Relaxed structures from a DFT study of an O vacancy holding one H in amorphous In-Ga-Sn-Zn oxide (In:Ga:Sn:Zn = 2:1:1:2)

They can include metastable forms and reference structures, such as a clean host or a free molecule. Learned potentials proposed many of the starting structures, and made any amorphous part.

A periodic cell (Ga10HIn20O84Sn10Zn20, charge +1), relaxed in r2SCAN:
145
Lattice="12.1197 0 0 0 12.1197 0 0 0 12.1197" pbc="T T T"
Ga 8.879 7.258 0.134
In 1.51 3.005 0.26
O 6.948 7.167 0.292
O 9.008 9.208 0.34
O 4.63 5.259 0.36
Zn 0.163 6.751 0.414
Zn 2.154 11.984 0.433
Zn 5.672 8.532 0.53
O 6.929 1.182 0.589
O 11.555 3.049 0.748
O 4.262 11.868 0.734
Zn 4.997 1.572 0.897
O 2.119 6.907 1.173
Zn 8.183 2.81 1.316
O 6.864 4.409 1.401
O 2.22 10.336 1.62
O 11.816 8.233 1.736
O 9.319 6.694 1.82
Ga 0.349 9.974 1.821
O 9.49 1.335 1.88
Ga 4.978 4.357 1.935
Zn 2.71 8.482 1.971
Ga 9.374 9.989 2.026
O 7.797 10.913 2.013
O 10.938 11.06 2.003
O 2.101 3.734 2.15
Ga 10.99 4.002 2.165
O 4.755 8.844 2.209
O 11.892 5.604 2.346
Zn 4.213 10.752 2.289
O 4.896 2.636 2.486
Zn 7.876 5.652 2.632
O 1.106 0.944 2.709
O 9.225 4.05 2.701
Zn 1.847 5.639 2.658
Zn 7.983 0.431 2.968
O 4.223 5.576 3.124
Sn 10.821 7.188 3.128
In 11.013 0.827 3.233
O 9.688 8.961 3.505
Sn 1.409 2.714 3.709
O 11.495 2.964 3.715
O 6.817 6.966 3.775
Sn 4.846 7.572 3.827
O 0.658 10.039 3.773
O 4.053 11.851 3.839
O 2.763 7.869 3.855
Zn 4.998 1.427 3.997
In 1.843 11.858 4.396
O 9.34 11.878 4.41
O 7.029 1.175 4.48
O 1.658 4.543 4.648
O 9.621 6.351 4.588
Zn 8.324 7.974 4.707
In 9.624 4.181 4.813
O 12.015 7.456 4.788
O 11.915 0.135 5.008
O 7.481 4.487 4.973
In 3.757 4.611 4.999
In 10.744 10.352 4.971
Sn 1.435 8.757 5.197
O 2.202 1.731 5.27
O 4.768 2.834 5.347
O 5.061 8.988 5.309
O 4.808 6.35 5.536
Zn 4.563 10.815 5.461
Zn 6.685 2.878 5.616
Ga 6.647 5.958 5.686
O 9.449 2.433 5.948
O 2.576 10.45 5.866
Sn 8.42 0.616 6.035
O 9.57 8.95 6.064
O 10.99 4.816 6.443
O 0.031 9.746 6.355
In 10.731 7.079 6.479
O 7.394 7.418 6.473
O 2.16 7.548 6.602
Zn 4.09 7.934 6.605
In 0.973 4.32 6.719
Zn 11.803 0.802 6.761
O 4.451 0.067 6.881
Zn 3.72 2.02 6.882
O 7.401 11.092 6.899
O 3.076 4.471 6.973
O 7.073 1.713 7.233
O 9.983 12.094 7.23
O 6.242 5.113 7.414
In 8.145 9.204 7.48
O 0.113 2.511 7.638
In 10.214 3.299 7.822
In 2.825 11.212 7.992
In 6.098 0.018 8.224
O 9.497 6.947 8.166
O 11.881 7.899 8.236
Ga 12.076 9.859 8.166
O 0.602 11.784 8.209
O 4.825 3.081 8.3
Sn 4.413 5.187 8.352
O 1.025 5.567 8.399
O 3.989 7.232 8.388
Ga 1.618 7.416 8.403
Zn 6.785 3.289 8.48
In 7.634 6.309 8.587
O 2.756 1.182 8.696
H 9.228 1.907 8.66
O 1.785 9.476 8.725
O 8.485 4.227 8.793
O 4.78 10.402 9.033
Sn 9.674 0.051 9.244
O 7.3 8.44 9.153
O 10.484 10.223 9.183
Sn 0.901 1.229 9.53
Zn 10.834 6.755 9.508
O 10.957 4.627 9.73
In 5.314 8.351 9.663
O 7.728 0.069 9.787
O 11.066 1.321 9.934
O 5.895 6.178 9.862
Ga 0.719 4.693 9.966
O 3.406 4.789 9.997
O 5.306 0.872 10.11
In 3.9 2.627 10.086
O 1.446 3.025 10.167
O 1.617 7.327 10.325
Ga 9.339 4.157 10.504
O 6.299 3.523 10.588
O 2.7 11.229 10.709
Zn 7.166 1.823 10.848
In 2.047 9.263 10.876
Sn 4.658 11.303 10.93
O 8.497 5.641 11.178
In 10.645 9.6 11.206
O 10.65 7.412 11.318
O 4.031 8.313 11.362
O 9.741 11.647 11.39
O 9 2.68 11.52
In 3.03 6.216 11.506
O 6.149 10.123 11.541
Sn 6.473 5.295 11.615
O 0.809 0.947 11.719
O 1.062 5.114 11.722
O 0.386 9.971 11.924
O 3.454 2.259 12.029
In 10.703 1.302 12.102
In 7.749 11.353 12.077

A periodic cell (Ga10HIn20O84Sn10Zn20, charge +1), relaxed in HSE06:
145
Lattice="12.1197 0 0 0 12.1197 0 0 0 12.1197" pbc="T T T"
Ga 8.896 7.255 0.149
In 1.512 2.99 0.248
O 6.967 7.173 0.285
O 4.654 5.278 0.351
Zn 0.172 6.756 0.411
O 9.037 9.204 0.356
Zn 2.141 11.94 0.398
Zn 5.68 8.532 0.526
O 6.936 1.178 0.584
O 4.257 11.87 0.716
O 11.571 3.031 0.76
Zn 4.988 1.576 0.876
O 2.137 6.902 1.151
Zn 8.2 2.818 1.309
O 6.871 4.421 1.394
O 2.22 10.324 1.63
O 9.336 6.716 1.841
O 11.851 8.219 1.768
Ga 0.359 9.964 1.845
O 9.508 1.33 1.894
Ga 4.995 4.373 1.927
Zn 2.713 8.465 1.99
Ga 9.39 9.978 2.036
O 7.82 10.906 2.032
O 10.95 11.045 2.017
O 2.076 3.688 2.156
Ga 11.007 3.986 2.175
O 4.755 8.839 2.212
Zn 4.189 10.761 2.282
O 11.896 5.594 2.356
O 4.913 2.648 2.46
Zn 1.857 5.594 2.592
Zn 7.889 5.655 2.613
O 1.089 0.928 2.747
O 9.244 4.054 2.704
Zn 8.009 0.419 2.994
O 4.202 5.572 3.115
Sn 10.845 7.18 3.142
In 11.021 0.811 3.242
O 9.713 8.956 3.513
Sn 1.393 2.694 3.724
O 11.494 2.947 3.719
O 6.798 6.96 3.76
Sn 4.843 7.585 3.829
O 0.665 10.041 3.793
O 4.048 11.851 3.845
O 2.775 7.904 3.883
Zn 4.99 1.439 3.972
In 1.831 11.854 4.423
O 9.342 11.88 4.445
O 7.03 1.177 4.485
O 9.64 6.346 4.587
O 1.648 4.501 4.667
Zn 8.338 7.945 4.669
In 9.618 4.183 4.811
O 12.005 7.47 4.811
O 11.9 0.125 5.023
O 7.484 4.487 4.972
In 3.733 4.616 4.99
In 10.731 10.345 4.985
Sn 1.425 8.767 5.213
O 2.201 1.715 5.266
O 4.756 2.851 5.323
O 5.066 8.988 5.315
O 4.797 6.345 5.507
Zn 4.546 10.819 5.465
Zn 6.674 2.877 5.598
Ga 6.627 5.946 5.659
O 9.437 2.442 5.939
O 2.562 10.453 5.885
Sn 8.411 0.64 6.044
O 9.54 8.961 6.072
O 10.988 4.809 6.437
O 7.399 7.396 6.431
O 0.012 9.743 6.364
In 10.71 7.093 6.485
O 2.146 7.568 6.617
Zn 4.072 7.917 6.59
In 0.964 4.315 6.729
Zn 11.778 0.799 6.775
O 4.435 0.064 6.909
Zn 3.731 2.014 6.862
O 7.354 11.128 6.864
O 3.07 4.49 6.964
O 7.069 1.728 7.234
O 9.942 12.118 7.266
O 6.219 5.123 7.4
In 8.017 9.226 7.369
O 0.106 2.514 7.645
In 10.201 3.319 7.81
In 2.82 11.219 8.017
O 9.494 6.903 8.149
In 6.094 0.045 8.228
O 11.866 7.903 8.243
Ga 12.081 9.866 8.175
O 0.607 11.798 8.21
O 4.814 3.082 8.294
Sn 4.404 5.179 8.338
O 1.021 5.558 8.402
O 4.019 7.212 8.37
Ga 1.585 7.408 8.401
Zn 6.781 3.31 8.485
In 7.619 6.325 8.542
O 2.744 1.176 8.732
H 9.268 1.976 8.681
O 1.776 9.485 8.731
O 8.472 4.266 8.792
O 4.793 10.402 9.042
O 7.26 8.451 9.062
O 10.538 10.251 9.234
Sn 9.682 0.029 9.269
Sn 0.884 1.246 9.517
Zn 10.803 6.759 9.511
In 5.304 8.337 9.642
O 10.949 4.635 9.741
O 7.747 0.1 9.76
O 11.062 1.286 9.95
O 5.929 6.186 9.86
Ga 0.698 4.692 9.971
O 3.434 4.782 9.991
O 5.309 0.863 10.111
In 3.891 2.618 10.068
O 1.426 3.03 10.165
O 1.648 7.32 10.31
Ga 9.324 4.16 10.49
O 6.332 3.533 10.585
O 2.728 11.188 10.711
Zn 7.185 1.828 10.854
In 2.057 9.245 10.865
Sn 4.677 11.295 10.927
O 8.518 5.625 11.232
In 10.662 9.611 11.234
O 10.657 7.426 11.322
O 4.049 8.311 11.343
O 9.723 11.652 11.415
O 9.018 2.685 11.524
In 3.045 6.202 11.491
Sn 6.492 5.306 11.605
O 6.169 10.149 11.561
O 0.817 0.945 11.701
O 1.075 5.112 11.718
O 0.408 9.938 11.938
O 3.46 2.294 12.007
In 10.7 1.311 12.101
In 7.751 11.369 12.115
